Relaxed crystal structures

AgMoF8 (P31c), relaxed in r2SCAN+U:
{"group": "P31c", "cell": {"a": 6.784, "c": 7.994}, "sites": [["Ag", "2a", 0, 0, 0.25], ["F", "2a", 0, 0, 0.0003], ["Mo", "2b", "1/3", "2/3", 0.2051], ["F", "2b", "1/3", "2/3", 0.4338], ["F", "6c", 0.2803, 0.3654, 0.2679], ["F", "6c", 0.1052, 0.4757, 0.0595]]}

LiPdMoF6 (P42nm), relaxed in r2SCAN+U:
{"group": "P4_2nm", "cell": {"a": 4.842, "c": 9.739}, "sites": [["Li", "2a", 0, 0, 0], ["Pd", "2a", 0, 0, 0.3301], ["Mo", "2a", 0, 0, 0.666], ["F", "4c", 0.2998, 0.2998, 0.0071], ["F", "4c", 0.3145, 0.3145, 0.3326], ["F", "4c", 0.3001, 0.3001, 0.6566]]}

WMoF6 (Pmna), relaxed in r2SCAN+U:
{"group": "Pmna", "cell": {"a": 5.868, "b": 7.803, "c": 5.452}, "sites": [["W", "2a", 0, 0, 0], ["Mo", "2d", 0, 0.5, 0], ["F", "4g", 0.25, 0.065, 0.25], ["F", "4g", 0.25, 0.4386, 0.25], ["F", "4h", 0, 0.2506, 0.8717]]}
